Relaxed structures from a DFT study of the reaction InCl3(g) → InCl2* + Cl* (dissociative adsorption) at the two atoms of one dimer (bare Si and bare Si) on otherwise H-covered Si(001)-2×1

They can include metastable forms, forms that only their symmetry keeps from distorting, and reference structures, such as a clean host or a free molecule. Many lattices were held, and may come from another functional. Learned potentials proposed many of the starting structures, and made any amorphous part.

A slab (3 Cl, 46 H, 1 In and 112 Si atoms), relaxed in r2SCAN+rVV10 with the first 64 atoms held:
162
Lattice="15.3748 0 0 0 15.3748 0 0 0 27.5" pbc="T T F"
H 1.922 0.789 6
H 5.766 0.789 6
H 9.609 0.789 6
H 13.453 0.789 6
H 1.922 3.055 6
H 5.766 3.055 6
H 9.609 3.055 6
H 13.453 3.055 6
H 1.922 4.633 6
H 5.766 4.633 6
H 9.609 4.633 6
H 13.453 4.633 6
H 1.922 6.899 6
H 5.766 6.899 6
H 9.609 6.899 6
H 13.453 6.899 6
H 1.922 8.476 6
H 5.766 8.476 6
H 9.609 8.476 6
H 13.453 8.476 6
H 1.922 10.742 6
H 5.766 10.742 6
H 9.609 10.742 6
H 13.453 10.742 6
H 1.922 12.32 6
H 5.766 12.32 6
H 9.609 12.32 6
H 13.453 12.32 6
H 1.922 14.586 6
H 5.766 14.586 6
H 9.609 14.586 6
H 13.453 14.586 6
Si 1.922 1.922 6.968
Si 5.766 1.922 6.968
Si 9.609 1.922 6.968
Si 13.453 1.922 6.968
Si 1.922 5.766 6.968
Si 5.766 5.766 6.968
Si 9.609 5.766 6.968
Si 13.453 5.766 6.968
Si 1.922 9.609 6.968
Si 5.766 9.609 6.968
Si 9.609 9.609 6.968
Si 13.453 9.609 6.968
Si 1.922 13.453 6.968
Si 5.766 13.453 6.968
Si 9.609 13.453 6.968
Si 13.453 13.453 6.968
Si 0 1.922 8.327
Si 3.844 1.922 8.327
Si 7.687 1.922 8.327
Si 11.531 1.922 8.327
Si 0 5.766 8.327
Si 3.844 5.766 8.327
Si 7.687 5.766 8.327
Si 11.531 5.766 8.327
Si 0 9.609 8.327
Si 3.844 9.609 8.327
Si 7.687 9.609 8.327
Si 11.531 9.609 8.327
Si 0 13.453 8.327
Si 3.844 13.453 8.327
Si 7.687 13.453 8.327
Si 11.531 13.453 8.327
Si 3.877 0 9.685
Si 7.653 0 9.683
Si 11.563 0 9.684
Si 15.343 0 9.683
Si 3.874 3.843 9.681
Si 7.651 3.844 9.681
Si 11.564 3.844 9.681
Si 15.344 3.843 9.681
Si 3.876 7.687 9.683
Si 7.656 7.687 9.685
Si 11.565 7.687 9.683
Si 15.344 7.687 9.683
Si 3.874 11.531 9.682
Si 7.651 11.531 9.681
Si 11.564 11.531 9.681
Si 15.344 11.531 9.681
Si 9.607 3.839 10.95
Si 1.922 -0.001 10.957
Si 9.607 0 10.954
Si 1.922 3.843 10.956
Si 1.923 7.687 10.957
Si 9.611 7.687 10.959
Si 1.922 11.531 10.956
Si 9.607 11.535 10.95
Si 5.766 0 11.126
Si 13.454 0 11.122
Si 5.762 3.84 11.121
Si 13.455 3.84 11.119
Si 5.766 7.687 11.124
Si 13.455 7.687 11.122
Si 5.762 11.535 11.121
Si 13.455 11.535 11.119
Si 1.923 1.921 12.271
Si 9.607 1.922 12.268
Si 1.924 5.765 12.27
Si 9.613 5.76 12.267
Si 1.924 9.609 12.27
Si 9.612 9.614 12.268
Si 1.922 13.452 12.271
Si 9.607 13.453 12.268
Si 5.766 1.922 12.528
Si 13.454 1.921 12.523
Si 5.755 5.761 12.52
Si 13.464 5.761 12.517
Si 5.755 9.613 12.52
Si 13.463 9.614 12.517
Si 5.766 13.452 12.528
Si 13.454 13.454 12.523
Si 0.11 1.921 13.763
Si 3.733 1.922 13.765
Si 7.799 1.924 13.766
Si 11.421 1.92 13.756
Si 7.787 5.736 13.753
Si 11.436 5.736 13.752
Si 0.113 5.763 13.763
Si 3.731 5.764 13.77
Si 0.113 9.611 13.764
Si 3.73 9.61 13.77
Si 7.786 9.639 13.755
Si 11.435 9.639 13.753
Si 0.11 13.452 13.763
Si 3.733 13.452 13.766
Si 7.799 13.451 13.766
Si 11.421 13.456 13.756
Si 8.437 7.687 14.884
Si 10.835 7.687 14.914
Si 0.716 -0.001 14.982
Si 3.124 0 14.983
Si 8.408 0 14.982
Si 10.815 0 14.979
Si 0.715 3.841 14.986
Si 3.123 3.841 14.987
Si 8.415 3.837 14.998
Si 10.823 3.831 14.993
Si 0.715 7.687 14.982
Si 3.125 7.687 14.989
Si 0.715 11.532 14.986
Si 3.123 11.533 14.987
Si 8.415 11.538 14.999
Si 10.823 11.544 14.993
H 0.181 -0.001 16.375
H 3.659 0 16.376
H 7.874 0 16.375
H 11.354 0.001 16.369
H 0.175 3.846 16.377
H 3.659 3.843 16.379
H 7.873 3.848 16.386
H 11.373 3.83 16.376
H 0.169 7.687 16.372
H 3.655 7.688 16.383
H 0.174 11.527 16.377
H 3.659 11.532 16.38
H 7.874 11.526 16.388
H 11.374 11.544 16.376
Cl 7.888 7.685 16.934
In 10.948 7.688 17.466
Cl 11.057 5.747 18.777
Cl 11.061 9.618 18.791

A slab (3 Cl, 46 H, 1 In and 112 Si atoms), relaxed in r2SCAN+rVV10 with the first 64 atoms held:
162
Lattice="15.3748 0 0 0 15.3748 0 0 0 27.5" pbc="T T F"
H 1.922 0.789 6
H 5.766 0.789 6
H 9.609 0.789 6
H 13.453 0.789 6
H 1.922 3.055 6
H 5.766 3.055 6
H 9.609 3.055 6
H 13.453 3.055 6
H 1.922 4.633 6
H 5.766 4.633 6
H 9.609 4.633 6
H 13.453 4.633 6
H 1.922 6.899 6
H 5.766 6.899 6
H 9.609 6.899 6
H 13.453 6.899 6
H 1.922 8.476 6
H 5.766 8.476 6
H 9.609 8.476 6
H 13.453 8.476 6
H 1.922 10.742 6
H 5.766 10.742 6
H 9.609 10.742 6
H 13.453 10.742 6
H 1.922 12.32 6
H 5.766 12.32 6
H 9.609 12.32 6
H 13.453 12.32 6
H 1.922 14.586 6
H 5.766 14.586 6
H 9.609 14.586 6
H 13.453 14.586 6
Si 1.922 1.922 6.968
Si 5.766 1.922 6.968
Si 9.609 1.922 6.968
Si 13.453 1.922 6.968
Si 1.922 5.766 6.968
Si 5.766 5.766 6.968
Si 9.609 5.766 6.968
Si 13.453 5.766 6.968
Si 1.922 9.609 6.968
Si 5.766 9.609 6.968
Si 9.609 9.609 6.968
Si 13.453 9.609 6.968
Si 1.922 13.453 6.968
Si 5.766 13.453 6.968
Si 9.609 13.453 6.968
Si 13.453 13.453 6.968
Si 0 1.922 8.327
Si 3.844 1.922 8.327
Si 7.687 1.922 8.327
Si 11.531 1.922 8.327
Si 0 5.766 8.327
Si 3.844 5.766 8.327
Si 7.687 5.766 8.327
Si 11.531 5.766 8.327
Si 0 9.609 8.327
Si 3.844 9.609 8.327
Si 7.687 9.609 8.327
Si 11.531 9.609 8.327
Si 0 13.453 8.327
Si 3.844 13.453 8.327
Si 7.687 13.453 8.327
Si 11.531 13.453 8.327
Si 3.876 0 9.685
Si 7.652 0 9.683
Si 11.562 0 9.684
Si 15.342 0 9.683
Si 3.873 3.843 9.681
Si 7.651 3.844 9.681
Si 11.564 3.844 9.681
Si 15.343 3.843 9.682
Si 3.875 7.687 9.683
Si 7.655 7.688 9.685
Si 11.565 7.687 9.684
Si 15.343 7.687 9.683
Si 3.874 11.532 9.681
Si 7.651 11.531 9.681
Si 11.564 11.531 9.682
Si 15.343 11.531 9.681
Si 9.607 3.84 10.949
Si 9.606 11.536 10.95
Si 1.921 0 10.956
Si 9.606 0 10.954
Si 1.921 3.842 10.956
Si 1.922 7.687 10.958
Si 9.611 7.688 10.959
Si 1.921 11.532 10.956
Si 5.765 0 11.127
Si 13.453 0 11.123
Si 5.76 3.84 11.12
Si 13.454 3.84 11.12
Si 5.765 7.688 11.123
Si 13.453 7.687 11.124
Si 5.761 11.535 11.12
Si 13.454 11.535 11.12
Si 1.92 1.921 12.271
Si 9.607 1.922 12.268
Si 1.921 5.764 12.27
Si 9.613 5.761 12.267
Si 1.922 9.61 12.27
Si 9.612 9.615 12.268
Si 1.92 13.453 12.271
Si 9.605 13.454 12.268
Si 5.764 1.923 12.527
Si 13.452 1.921 12.525
Si 5.752 5.761 12.518
Si 13.462 5.761 12.519
Si 5.753 9.614 12.519
Si 13.462 9.614 12.519
Si 5.764 13.452 12.528
Si 13.452 13.454 12.524
Si 7.784 5.734 13.748
Si 0.108 1.921 13.764
Si 3.731 1.922 13.765
Si 7.797 1.923 13.765
Si 11.418 1.92 13.759
Si 11.433 5.736 13.755
Si 0.112 5.763 13.765
Si 3.728 5.764 13.768
Si 0.112 9.611 13.765
Si 3.729 9.61 13.769
Si 7.784 9.642 13.751
Si 11.434 9.641 13.755
Si 0.108 13.452 13.764
Si 3.731 13.453 13.765
Si 7.797 13.452 13.767
Si 11.418 13.457 13.757
Si 8.435 7.686 14.873
Si 10.832 7.688 14.915
Si 0.715 -0.001 14.983
Si 3.123 -0.001 14.983
Si 8.405 0.001 14.983
Si 10.812 0 14.98
Si 0.714 3.841 14.987
Si 3.121 3.841 14.987
Si 8.411 3.837 14.997
Si 10.818 3.832 14.996
Si 0.715 7.687 14.982
Si 3.124 7.687 14.987
Si 0.714 11.532 14.987
Si 3.122 11.533 14.987
Si 8.413 11.539 15
Si 10.82 11.547 14.995
H 0.18 -0.001 16.376
H 3.658 0 16.376
H 7.87 0.002 16.376
H 11.35 0 16.371
H 0.175 3.845 16.378
H 3.659 3.843 16.378
H 11.365 3.834 16.381
H 7.866 3.85 16.384
H 0.174 7.687 16.374
H 3.658 7.686 16.379
H 0.175 11.527 16.377
H 3.659 11.532 16.379
H 7.869 11.525 16.388
H 11.371 11.549 16.378
Cl 7.879 7.677 16.922
In 10.891 7.699 17.47
Cl 11.06 5.789 18.817
Cl 10.91 9.653 18.764
